Relaxed point defects in ScSAlF4 (P4/mmm)

Each is one defect in a periodic cell, named by the atoms that it adds and removes. Nearby atoms may have rearranged, and its site needn't be the most stable one. Unless it was free, the lattice is the bulk crystal's, which may come from another functional.

One interstitial He atom (Al8F32HeS8Sc8), relaxed in r2SCAN with the lattice free:
57
Lattice="-7.2247 -7.1903 0 -7.2247 7.1903 0 0 7.1903 -7.5725" pbc="T T T"
S -12.64 5.364 -7.434
S -5.415 5.361 -7.434
S -9.027 5.362 -7.276
S -1.803 5.362 -7.276
F -7.149 0.175 -5.592
F -10.921 3.345 -5.59
F -7.149 3.359 -5.592
F -3.681 3.359 -5.592
F -10.905 7.365 -5.592
F -7.134 7.38 -5.59
F -3.696 7.38 -5.59
F -7.134 10.535 -5.59
He -5.415 1.767 -5.213
F -7.283 -1.83 -4.028
F -10.772 5.361 -4.028
F -7.283 5.364 -4.028
F -3.547 5.364 -4.028
F -9.029 0.04 -3.885
F -9.029 3.494 -3.885
F -1.801 3.494 -3.885
F -9.025 7.231 -3.885
Al -7.225 -0.034 -3.802
Al -10.834 3.564 -3.805
Al -7.225 3.569 -3.802
Al -3.605 3.569 -3.802
Al -10.83 7.156 -3.802
Al -7.221 7.16 -3.805
Al -3.609 7.16 -3.805
Al -7.221 10.754 -3.805
F -5.415 -0.113 -3.714
F -12.64 3.637 -3.722
F -5.415 3.647 -3.714
F -5.415 7.087 -3.722
F -10.894 1.767 -3.581
F -7.175 1.767 -3.575
F -3.655 1.767 -3.575
F -7.161 8.957 -3.581
F -7.312 -3.401 -2.022
F -10.743 -0.255 -2.022
F -7.31 -0.252 -2.018
F -3.52 -0.252 -2.018
F -10.743 3.789 -2.022
F -7.31 3.786 -2.018
F -3.52 3.786 -2.018
F -7.312 6.935 -2.022
S -12.64 1.767 -0.41
S -5.415 1.767 -0.34
S -9.028 1.767 -0.172
S -1.802 1.767 -0.172
Sc -7.221 -3.626 -0.024
Sc -10.834 -0.03 -0.024
Sc -7.222 -0.031 -0.017
Sc -3.608 -0.031 -0.017
Sc -10.834 3.564 -0.024
Sc -7.222 3.565 -0.017
Sc -3.608 3.565 -0.017
Sc -7.221 7.16 -0.024
